Relaxed structures from a DFT study of these cases:
- MoO2Cl2 adsorbed on a full inhibitor layer of butylphosphonic acid (bound by BuPO3H2 → PC4H10O3* + ½ H2; 5.4 per nm²) on bare Cu(111)
- the reaction [C4H10O3P]* + MoO2Cl2 → Cl* + [C4H10O3P]MoO2Cl* at a full inhibitor layer of butylphosphonic acid (bound by BuPO3H2 → PC4H10O3* + ½ H2; 5.4 per nm²) on bare Cu(111)
- the reaction MoO2Cl2 → MoO2Cl* + Cl* at a full inhibitor layer of butylphosphonic acid (bound by BuPO3H2 → PC4H10O3* + ½ H2; 5.4 per nm²) on bare Cu(111)
- MoO2Cl2 adsorbed on a full inhibitor layer of butylphosphonic acid (bound by BuPO3H2 → PC4H10O3* + ½ H2; 5.4 per nm²), less one molecule per cell, on bare Cu(111)
- the reaction [C4H10O3P]* + MoO2Cl2 → Cl* + [C4H10O3P]MoO2Cl* at a full inhibitor layer of butylphosphonic acid (bound by BuPO3H2 → PC4H10O3* + ½ H2; 5.4 per nm²), less one molecule per cell, on bare Cu(111)

They can include metastable forms and reference structures, such as a clean host or a free molecule. Learned potentials proposed many of the starting structures, and made any amorphous part.

A slab (C32Cl2Cu108H80MoO26P8), relaxed in r2SCAN+rVV10 with the first 54 atoms held:
257
Lattice="13.0813 0 0 -6.5407 11.3288 0 0 0 32.5" pbc="T T F"
Cu 2.907 0 6
Cu 7.267 0 6
Cu 11.628 0 6
Cu 0.727 1.259 6
Cu 5.087 1.259 6
Cu 9.448 1.259 6
Cu -1.454 2.518 6
Cu 2.907 2.518 6
Cu 7.267 2.518 6
Cu 0.727 3.776 6
Cu 5.087 3.776 6
Cu 9.448 3.776 6
Cu -1.454 5.035 6
Cu 2.907 5.035 6
Cu 7.267 5.035 6
Cu -3.634 6.294 6
Cu 0.727 6.294 6
Cu 5.087 6.294 6
Cu -1.454 7.553 6
Cu 2.907 7.553 6
Cu 7.267 7.553 6
Cu -3.634 8.811 6
Cu 0.727 8.811 6
Cu 5.087 8.811 6
Cu -5.814 10.07 6
Cu -1.453 10.07 6
Cu 2.907 10.07 6
Cu 1.454 0 8.056
Cu 5.814 0 8.056
Cu 10.174 0 8.056
Cu -0.727 1.259 8.056
Cu 3.634 1.259 8.056
Cu 7.994 1.259 8.056
Cu 1.454 2.518 8.056
Cu 5.814 2.518 8.056
Cu 10.174 2.518 8.056
Cu -0.727 3.776 8.056
Cu 3.634 3.776 8.056
Cu 7.994 3.776 8.056
Cu -2.907 5.035 8.056
Cu 1.454 5.035 8.056
Cu 5.814 5.035 8.056
Cu -0.727 6.294 8.056
Cu 3.634 6.294 8.056
Cu 7.994 6.294 8.056
Cu -2.907 7.553 8.056
Cu 1.454 7.553 8.056
Cu 5.814 7.553 8.056
Cu -5.087 8.811 8.056
Cu -0.727 8.811 8.056
Cu 3.634 8.811 8.056
Cu -2.907 10.07 8.056
Cu 1.454 10.07 8.056
Cu 5.814 10.07 8.056
Cu 2.188 1.228 10.09
Cu 6.52 1.25 10.11
Cu 10.892 1.256 10.109
Cu -0.001 2.479 10.071
Cu 4.368 2.492 10.121
Cu 8.685 2.503 10.077
Cu 2.197 3.77 10.091
Cu 10.908 3.758 10.079
Cu -0.016 5.044 10.067
Cu 4.365 5.021 10.127
Cu 8.701 5.028 10.1
Cu -2.198 6.29 10.078
Cu 2.178 6.283 10.088
Cu 6.541 6.253 10.107
Cu -0.009 7.541 10.085
Cu 4.368 7.543 10.128
Cu -2.216 8.799 10.1
Cu 6.521 8.776 10.092
Cu -4.388 10.043 10.114
Cu -0.01 10.049 10.096
Cu 4.347 10.062 10.146
Cu -2.177 11.303 10.125
Cu 2.177 11.301 10.088
Cu 6.529 11.305 10.107
Cu 6.521 3.758 10.182
Cu 8.709 7.544 10.163
Cu 2.178 8.8 10.155
Cu 0.743 3.814 11.99
Cu 11.589 0.062 12.132
Cu 0.775 1.189 12.096
Cu 9.445 1.28 12.067
Cu -1.448 2.52 12.142
Cu 2.889 2.475 12.091
Cu 9.463 3.732 12.052
Cu -1.459 5.035 12.071
Cu 2.885 5.027 12.136
Cu 5.099 6.227 12.129
Cu 0.729 6.297 12.112
Cu -1.489 7.514 12.076
Cu 2.919 7.537 12.138
Cu 7.271 7.488 12.131
Cu -1.463 10.012 12.143
Cu 7.252 10.012 12.108
Cu -3.63 11.253 12.123
Cu 0.679 11.251 12.069
Cu 5.051 1.179 12.185
Cu 7.239 2.493 12.186
Cu 5.04 3.727 12.219
Cu 7.323 4.925 12.22
Cu 9.44 6.265 12.154
Cu -3.669 8.782 12.234
Cu 0.735 8.772 12.157
Cu 5.056 8.815 12.18
Cu 2.886 10.05 12.22
O 7.916 1.053 13.594
O -0.748 8.558 13.616
O -0.271 3.364 13.668
O 6.027 6.876 13.755
O 6.229 9.451 13.778
O 3.193 6.216 13.898
O 1.544 1.635 14.043
O 11.854 0.422 14.054
O 4.291 3.527 14.132
Cl -2.322 5.631 14.11
O -3.789 9.785 14.086
O 4.934 1.111 14.183
O 7.598 4.968 14.222
O 2.674 10.394 14.258
H 2.839 3.744 14.544
O 0.832 6.639 14.495
P 0.794 2.845 14.642
H 1.218 0.41 14.846
P 8.654 0.398 14.797
P 6.925 6.191 14.795
H 2.603 9.031 14.843
P 5.958 10.587 14.784
O 1.884 3.938 14.86
P 4.992 2.437 14.994
P 2.307 6.734 15.02
H -1.842 11.302 14.984
O 9.751 1.384 15.239
O 7.996 7.291 15.189
Mo -0.716 7.667 15.261
O 6.398 2.815 15.355
H 8.895 6.96 15.354
O 2.688 8.183 15.407
O -5.796 11.08 15.44
P -3.174 9.565 15.456
O -2.602 8.12 15.585
O -1.995 10.547 15.686
H 0.223 10.814 15.881
H -0.85 1.904 16.026
H 4.073 9.82 16.023
H 5.012 6.512 16.095
C 7.593 0.117 16.192
H 3.104 1.665 16.224
H 9.74 1.853 16.176
C -0.072 2.652 16.189
C 5.133 9.904 16.226
H -0.601 3.612 16.258
C 5.942 5.973 16.298
O 0.098 8.696 16.28
H 5.511 8.877 16.29
H 7.18 1.095 16.431
H 5.694 4.914 16.379
C 3.993 2.244 16.49
H 7.039 3.183 16.468
H 1.584 5.21 16.644
H 3.326 5.306 16.623
C 2.415 5.909 16.621
H 3.641 3.25 16.741
H -5.09 9.186 16.843
C -4.128 9.678 16.982
O 9.34 4.969 17.123
H -2.777 5.162 17.067
Cl -0.935 6.024 17.091
H 2.072 9.839 17.223
H -4.321 10.733 17.174
O 9.854 2.483 17.435
O 7.443 3.422 17.441
C 1.756 10.866 17.42
H 11.417 0.292 17.512
H 4.986 0.614 17.491
H 1.104 1.389 17.479
C 0.718 2.412 17.469
H 1.585 3.077 17.509
C 5.37 10.644 17.543
H 9.189 0.127 17.649
C 6.572 6.489 17.598
H 6.59 7.584 17.58
C 4.697 1.643 17.705
H 7.613 6.179 17.666
H 6.436 10.837 17.681
P 8.925 3.6 17.804
H 1.494 7.464 17.815
H 5.614 2.199 17.906
C 2.346 6.783 17.872
H 3.239 7.412 17.955
H -3.261 7.977 17.995
C -3.37 9.054 18.156
H -2.352 9.46 18.214
H -0.061 10.295 18.406
H -1.056 2.058 18.628
H 3.782 9.675 18.625
C 0.825 10.9 18.627
C -0.147 2.66 18.699
H -0.482 3.702 18.667
H 4.761 6.276 18.74
H 5.318 8.855 18.719
C 4.854 9.846 18.734
H 7.014 0.598 18.76
H 2.893 1.128 18.755
C 5.815 6.008 18.831
C 3.819 1.677 18.948
H 5.855 4.913 18.854
H 1.254 5.327 18.995
H 3.517 2.712 19.147
H 2.993 5.13 19.095
C 2.193 5.882 19.095
H -5.127 8.937 19.381
C -4.097 9.299 19.472
C 8.892 3.85 19.581
H -2.594 5.305 19.615
H -4.166 10.377 19.661
H 8.051 4.517 19.783
H 1.849 9.403 19.821
C 1.475 10.424 19.916
H 4.787 0.056 20.013
C 0.565 2.388 20.015
H 8.642 2.881 20.028
H 11.253 0.204 20.089
H 0.935 1.36 20.061
H -2.097 3.684 20.051
C 6.36 6.583 20.135
C 5.14 10.527 20.064
C 4.503 1.098 20.178
H 1.42 3.054 20.155
C 10.18 4.412 20.174
H 7.445 6.468 20.203
H 6.15 7.651 20.221
H 6.216 10.624 20.23
H 2.322 11.06 20.186
H 5.413 1.652 20.422
C 2.201 6.64 20.414
H 3.114 7.233 20.524
H 1.351 7.322 20.475
H -3.341 7.533 20.466
C -3.409 8.609 20.641
H 0.766 10.443 20.747
H -2.39 8.983 20.772
H -0.109 2.529 20.864
H 4.72 9.965 20.901
H 3.845 1.132 21.05
H 5.916 6.091 21.003
H 2.14 5.958 21.264
H -3.947 8.764 21.579
C 10.049 4.768 21.65
H -1.455 6.255 21.663
H 9.229 5.483 21.78
H -0.918 4.64 22.118
H 9.768 3.872 22.215
C -1.742 5.353 22.209
H -1.841 5.617 23.263

A slab (C32Cu108H80O24P8), relaxed in r2SCAN+rVV10 with the first 54 atoms held:
252
Lattice="13.0813 0 0 -6.5407 11.3288 0 0 0 27.5" pbc="T T F"
Cu 2.907 0 6
Cu 7.267 0 6
Cu 11.628 0 6
Cu 0.727 1.259 6
Cu 5.087 1.259 6
Cu 9.448 1.259 6
Cu -1.454 2.518 6
Cu 2.907 2.518 6
Cu 7.267 2.518 6
Cu 0.727 3.776 6
Cu 5.087 3.776 6
Cu 9.448 3.776 6
Cu -1.454 5.035 6
Cu 2.907 5.035 6
Cu 7.267 5.035 6
Cu -3.634 6.294 6
Cu 0.727 6.294 6
Cu 5.087 6.294 6
Cu -1.454 7.553 6
Cu 2.907 7.553 6
Cu 7.267 7.553 6
Cu -3.634 8.811 6
Cu 0.727 8.811 6
Cu 5.087 8.811 6
Cu -5.814 10.07 6
Cu -1.453 10.07 6
Cu 2.907 10.07 6
Cu 1.454 0 8.055
Cu 5.814 0 8.055
Cu 10.174 0 8.055
Cu -0.727 1.259 8.055
Cu 3.634 1.259 8.055
Cu 7.994 1.259 8.055
Cu 1.454 2.518 8.055
Cu 5.814 2.518 8.055
Cu 10.174 2.518 8.055
Cu -0.727 3.776 8.055
Cu 3.634 3.776 8.055
Cu 7.994 3.776 8.055
Cu -2.907 5.035 8.055
Cu 1.454 5.035 8.055
Cu 5.814 5.035 8.055
Cu -0.727 6.294 8.055
Cu 3.634 6.294 8.055
Cu 7.994 6.294 8.055
Cu -2.907 7.553 8.055
Cu 1.454 7.553 8.055
Cu 5.814 7.553 8.055
Cu -5.087 8.811 8.055
Cu -0.727 8.811 8.055
Cu 3.634 8.811 8.055
Cu -2.907 10.07 8.055
Cu 1.454 10.07 8.055
Cu 5.814 10.07 8.055
Cu 2.182 1.223 10.11
Cu 6.532 1.247 10.107
Cu 10.903 1.251 10.14
Cu -0.004 2.48 10.089
Cu 4.36 2.497 10.101
Cu 8.697 2.497 10.09
Cu 2.171 3.762 10.072
Cu 10.903 3.753 10.092
Cu -0.008 5.04 10.08
Cu 4.357 5.021 10.099
Cu 8.694 5.009 10.075
Cu -2.182 6.296 10.103
Cu 2.146 6.314 10.119
Cu 6.518 6.27 10.083
Cu -0.035 7.535 10.135
Cu 8.692 7.539 10.092
Cu -2.183 8.794 10.098
Cu 6.518 8.773 10.089
Cu -4.386 10.056 10.083
Cu 0.02 10.061 10.072
Cu -2.18 11.317 10.099
Cu 2.201 11.301 10.097
Cu 6.529 11.313 10.124
Cu 6.516 3.747 10.156
Cu 4.342 7.537 10.156
Cu 2.209 8.798 10.156
Cu 4.354 10.064 10.166
Cu 0.737 3.802 12.022
Cu 0.78 1.186 12.145
Cu 5.073 1.241 12.138
Cu 9.463 1.297 12.098
Cu 2.889 2.495 12.081
Cu 9.442 3.779 12.102
Cu -1.508 5.045 12.091
Cu 2.873 5.031 12.056
Cu 7.277 4.965 12.131
Cu 5.065 6.25 12.14
Cu 9.442 6.243 12.066
Cu 7.276 7.478 12.127
Cu -3.682 8.753 12.064
Cu 0.733 8.775 12.087
Cu -1.363 10.033 12.054
Cu 7.24 9.993 12.089
Cu -3.611 11.263 12.123
Cu 0.733 11.28 12.067
Cu 11.611 0.041 12.194
Cu 7.25 2.533 12.193
Cu 11.615 2.531 12.164
Cu 5.026 3.768 12.188
Cu 0.662 6.294 12.182
Cu 5.066 8.77 12.165
Cu -1.521 7.535 12.279
Cu 2.918 7.51 12.264
Cu 2.903 10.044 12.266
O 7.974 1.062 13.63
O -0.34 3.348 13.694
O 6.683 6.13 13.693
O 6.271 9.122 13.784
O -3.606 10.03 13.783
O 11.922 0.115 14.136
O 1.387 1.528 14.129
O 4.227 3.556 14.069
O 0.525 6.328 14.119
O 4.998 1.198 14.162
O 2.977 7.078 14.219
O -2.28 7.906 14.234
O -1.148 10.147 14.286
O 2.666 10.346 14.319
H -1.276 11.204 14.358
H 2.739 3.696 14.55
P -2.486 9.368 14.605
P 0.702 2.786 14.681
P 8.686 0.369 14.827
P 6.031 10.254 14.812
P 5.028 2.543 14.944
O 1.814 3.857 14.926
P 1.62 7.012 14.927
H -3.886 7.4 14.851
H 1.772 9.18 14.902
H 1.243 0.129 14.961
O 8.556 4.979 14.978
P 7.521 6.069 15
O 8.269 7.453 15.191
O 9.798 1.327 15.307
O 6.417 3.018 15.251
O 1.156 8.48 15.276
O -5.692 10.699 15.471
H 4.108 9.464 15.949
H 0.212 10.818 15.879
H 5.471 6.633 16.02
H -0.906 1.817 16.074
C 7.581 0.114 16.211
H 3.159 1.768 16.186
C -0.161 2.601 16.229
H 9.382 4.817 16.2
C 5.156 9.589 16.228
H 9.806 1.654 16.3
H -0.73 3.534 16.33
C 6.336 6.047 16.349
C -2.839 9.524 16.35
H 7.186 1.104 16.441
H 5.992 5.014 16.42
H 2.527 5.416 16.398
H 5.573 8.589 16.374
C 4.053 2.341 16.451
H 7.247 3.239 16.466
C 1.75 6.171 16.524
H -3.889 9.248 16.472
H 0.813 5.619 16.648
H -2.766 10.587 16.607
H 3.708 3.348 16.715
H -1.961 7.627 16.877
O 9.812 4.633 17.125
H -0.89 8.987 17.129
C -1.932 8.664 17.23
H 1.856 9.765 17.292
H 11.408 0.064 17.4
H 5.089 0.713 17.433
H 1.102 1.346 17.449
O 7.607 3.389 17.421
C 1.708 10.835 17.449
C 0.69 2.361 17.472
H 1.54 3.05 17.479
C 5.339 10.41 17.506
O 9.839 2.138 17.648
H 2.686 11.287 17.611
C 4.767 1.734 17.654
C 6.884 6.534 17.693
H 2.973 7.551 17.659
H 7.003 7.624 17.671
H 6.407 10.595 17.658
P 9.108 3.434 17.844
C 2.038 6.988 17.775
H 5.676 2.303 17.859
H 7.889 6.134 17.856
H 1.247 7.727 17.939
H 4.955 6.465 18.633
H -0.109 10.587 18.574
H 3.022 1.083 18.736
H -1.014 1.928 18.702
C -0.131 2.57 18.737
H -0.518 3.595 18.716
C -2.365 8.712 18.691
H 3.706 9.596 18.651
C 4.789 9.701 18.735
C 0.863 11.079 18.693
H 7.194 0.822 18.761
H 2.922 5.313 18.786
C 5.976 6.131 18.85
H -3.38 8.304 18.77
H 5.188 8.684 18.759
C 3.884 1.739 18.895
H 5.933 5.036 18.893
H 3.472 2.747 19.021
C 2.141 6.058 18.983
H -2.43 9.756 19.02
H 1.205 5.492 19.071
H -1.311 6.908 19.257
C 8.988 3.865 19.578
H 8.34 4.743 19.624
C -1.42 7.941 19.6
H -0.425 8.394 19.601
H -2.158 4.806 19.658
H 1.781 9.559 19.947
H 11.313 0.122 20.014
C 0.642 2.341 20.026
C 5.143 10.422 20.027
C 1.52 10.619 19.984
H 4.986 0.312 20.114
H 1.05 1.329 20.07
H 1.478 3.039 20.121
H 8.448 3.047 20.068
C 4.611 1.336 20.171
C 6.422 6.694 20.194
H 3.332 7.389 20.218
H 6.434 7.786 20.184
H 6.227 10.468 20.163
H 2.44 11.177 20.168
C 10.313 4.143 20.279
C 2.433 6.771 20.295
H 5.468 1.989 20.354
H 10.875 3.211 20.382
H 7.432 6.367 20.45
H 1.606 7.424 20.58
H -1.776 7.918 20.632
H 0.858 10.769 20.841
H 0 2.474 20.899
H 4.715 9.922 20.899
H 3.948 1.401 21.036
H 5.758 6.376 21
H 2.586 6.059 21.109
H 9.605 5.742 21.523
C 10.128 4.788 21.648
H -0.957 5.627 21.749
H 9.475 4.159 22.264
C -1.628 5.017 22.36
H -1.121 4.069 22.558
H -1.767 5.526 23.315

A slab (C32Cl2Cu108H80MoO26P8, net moment 0.9 μB), relaxed in r2SCAN+rVV10 with the first 54 atoms held:
257
Lattice="13.0813 0 0 -6.5407 11.3288 0 0 0 32.5" pbc="T T F"
Cu 2.907 0 6
Cu 7.267 0 6
Cu 11.628 0 6
Cu 0.727 1.259 6
Cu 5.087 1.259 6
Cu 9.448 1.259 6
Cu -1.454 2.518 6
Cu 2.907 2.518 6
Cu 7.267 2.518 6
Cu 0.727 3.776 6
Cu 5.087 3.776 6
Cu 9.448 3.776 6
Cu -1.454 5.035 6
Cu 2.907 5.035 6
Cu 7.267 5.035 6
Cu -3.634 6.294 6
Cu 0.727 6.294 6
Cu 5.087 6.294 6
Cu -1.454 7.553 6
Cu 2.907 7.553 6
Cu 7.267 7.553 6
Cu -3.634 8.811 6
Cu 0.727 8.811 6
Cu 5.087 8.811 6
Cu -5.814 10.07 6
Cu -1.453 10.07 6
Cu 2.907 10.07 6
Cu 1.454 0 8.056
Cu 5.814 0 8.056
Cu 10.174 0 8.056
Cu -0.727 1.259 8.056
Cu 3.634 1.259 8.056
Cu 7.994 1.259 8.056
Cu 1.454 2.518 8.056
Cu 5.814 2.518 8.056
Cu 10.174 2.518 8.056
Cu -0.727 3.776 8.056
Cu 3.634 3.776 8.056
Cu 7.994 3.776 8.056
Cu -2.907 5.035 8.056
Cu 1.454 5.035 8.056
Cu 5.814 5.035 8.056
Cu -0.727 6.294 8.056
Cu 3.634 6.294 8.056
Cu 7.994 6.294 8.056
Cu -2.907 7.553 8.056
Cu 1.454 7.553 8.056
Cu 5.814 7.553 8.056
Cu -5.087 8.811 8.056
Cu -0.727 8.811 8.056
Cu 3.634 8.811 8.056
Cu -2.907 10.07 8.056
Cu 1.454 10.07 8.056
Cu 5.814 10.07 8.056
Cu 2.191 1.224 10.095
Cu 6.519 1.248 10.108
Cu 10.892 1.255 10.108
Cu -0.001 2.478 10.07
Cu 4.368 2.49 10.118
Cu 8.684 2.503 10.076
Cu 2.198 3.767 10.09
Cu 10.907 3.755 10.076
Cu -0.015 5.046 10.07
Cu 4.364 5.021 10.125
Cu 8.7 5.026 10.099
Cu -2.199 6.289 10.077
Cu 2.173 6.283 10.092
Cu 6.54 6.252 10.106
Cu -0.009 7.539 10.09
Cu 4.37 7.542 10.124
Cu -2.215 8.798 10.103
Cu 6.522 8.776 10.09
Cu -4.387 10.043 10.117
Cu -0.013 10.045 10.1
Cu 4.348 10.061 10.143
Cu -2.177 11.295 10.136
Cu 2.176 11.3 10.086
Cu 6.53 11.305 10.106
Cu 6.52 3.757 10.182
Cu 8.709 7.542 10.163
Cu 2.174 8.799 10.159
Cu 0.745 3.811 11.987
Cu 11.588 0.062 12.13
Cu 0.774 1.19 12.095
Cu 9.445 1.28 12.065
Cu -1.448 2.516 12.139
Cu 2.891 2.476 12.095
Cu 9.462 3.73 12.053
Cu -1.46 5.029 12.065
Cu 2.885 5.027 12.133
Cu 5.101 6.224 12.126
Cu 0.727 6.295 12.131
Cu -1.499 7.502 12.079
Cu 2.928 7.537 12.129
Cu 7.268 7.488 12.128
Cu 7.247 10.014 12.108
Cu -3.631 11.247 12.14
Cu 0.679 11.251 12.064
Cu 5.051 1.178 12.179
Cu 7.239 2.494 12.185
Cu 5.039 3.726 12.214
Cu 7.32 4.924 12.219
Cu 9.434 6.261 12.154
Cu -3.676 8.777 12.232
Cu 0.743 8.77 12.169
Cu 5.058 8.815 12.178
Cu -1.463 10.006 12.17
Cu 2.889 10.051 12.215
O 7.909 1.056 13.587
O -0.746 8.594 13.562
O -0.277 3.362 13.663
O 6.022 6.881 13.747
O 6.221 9.458 13.779
O 3.203 6.223 13.876
O 1.54 1.635 14.04
O 11.843 0.428 14.051
O 4.287 3.537 14.127
Cl -2.33 5.628 14.094
O -3.796 9.85 14.058
O 4.944 1.126 14.172
O 7.606 4.986 14.218
O 2.677 10.406 14.248
O 0.843 6.66 14.44
H 2.835 3.747 14.536
P 0.79 2.846 14.636
H 1.208 0.412 14.846
P 8.651 0.406 14.79
O 1.878 3.943 14.843
P 6.925 6.205 14.791
H 2.605 9.037 14.826
P 5.945 10.593 14.784
P 4.993 2.449 14.989
P 2.303 6.744 14.99
H -1.822 11.313 14.968
O 9.741 1.4 15.23
O 7.982 7.318 15.181
H 8.895 7.016 15.33
Mo -0.721 7.675 15.26
O 6.397 2.832 15.352
O 2.694 8.189 15.385
P -3.17 9.59 15.421
O -5.812 11.09 15.443
O -2.627 8.138 15.521
O -1.974 10.551 15.659
H 0.228 10.802 15.87
H -0.851 1.91 16.026
H 4.06 9.829 16.027
H 5.01 6.511 16.092
C 7.591 0.115 16.183
H 3.103 1.669 16.21
H 9.737 1.861 16.173
C -0.072 2.657 16.185
C 5.122 9.911 16.226
H -0.597 3.618 16.254
C 5.944 5.981 16.293
O 0.086 8.676 16.309
H 5.496 8.882 16.287
H 7.167 1.089 16.421
H 5.705 4.92 16.374
C 3.991 2.248 16.481
H 7.038 3.182 16.474
H 1.565 5.226 16.615
H 3.308 5.304 16.59
C 2.403 5.916 16.592
H 3.639 3.253 16.736
H -5.078 9.212 16.818
C -4.116 9.702 16.953
O 9.323 4.965 17.111
H -2.795 5.17 17.053
Cl -0.958 6.011 17.07
H 2.07 9.84 17.218
H -4.307 10.757 17.152
O 9.855 2.484 17.432
O 7.44 3.406 17.45
C 1.757 10.869 17.412
H 11.415 0.295 17.517
H 4.979 0.613 17.481
H 1.107 1.395 17.475
C 0.721 2.418 17.464
H 1.587 3.084 17.501
C 5.366 10.647 17.544
H 9.191 0.129 17.638
C 6.573 6.501 17.592
H 6.588 7.595 17.573
C 4.694 1.643 17.695
H 7.616 6.194 17.657
H 6.433 10.838 17.678
P 8.923 3.599 17.802
C 2.347 6.786 17.845
H 1.498 7.471 17.796
H 5.613 2.196 17.896
H 3.243 7.409 17.927
H -3.243 7.996 17.952
C -3.353 9.071 18.12
H -2.336 9.478 18.18
H -0.062 10.309 18.4
H -1.052 2.065 18.625
H 3.782 9.675 18.63
C 0.828 10.91 18.62
C -0.143 2.668 18.694
H -0.478 3.71 18.66
H 4.768 6.285 18.743
H 5.319 8.856 18.718
C 4.855 9.847 18.735
H 7.022 0.61 18.753
H 2.892 1.131 18.751
H 5.863 4.923 18.848
C 5.823 6.018 18.828
C 3.819 1.68 18.94
H 1.256 5.328 18.966
H 3.517 2.716 19.136
H 2.995 5.128 19.062
C 2.196 5.881 19.066
H -5.109 8.943 19.346
C -4.08 9.307 19.439
C 8.897 3.855 19.578
H -2.605 5.328 19.597
H -4.152 10.384 19.633
H 8.05 4.515 19.782
H 1.843 9.407 19.812
C 1.475 10.43 19.908
H 4.79 0.063 20.008
C 0.57 2.399 20.011
H 8.661 2.886 20.031
H -2.087 3.715 20.037
H 11.259 0.203 20.092
H 0.938 1.371 20.061
H 1.426 3.064 20.147
C 6.377 6.59 20.129
C 5.146 10.526 20.064
C 4.506 1.105 20.17
C 10.183 4.434 20.161
H 7.464 6.478 20.185
H 6.165 7.657 20.22
H 6.222 10.624 20.227
H 2.325 11.061 20.179
H 5.417 1.661 20.409
C 2.207 6.634 20.387
H -3.325 7.537 20.426
H 3.12 7.229 20.497
H 1.356 7.316 20.452
C -3.39 8.613 20.604
H -2.37 8.984 20.733
H 0.766 10.451 20.74
H -0.103 2.545 20.86
H 4.729 9.963 20.903
H 3.851 1.142 21.044
H 5.944 6.094 20.999
H 2.149 5.95 21.236
H -3.926 8.766 21.543
C 10.057 4.794 21.637
H -1.457 6.291 21.641
H 9.235 5.506 21.77
H -0.906 4.679 22.088
H 9.781 3.899 22.207
C -1.733 5.386 22.187
H -1.826 5.646 23.243
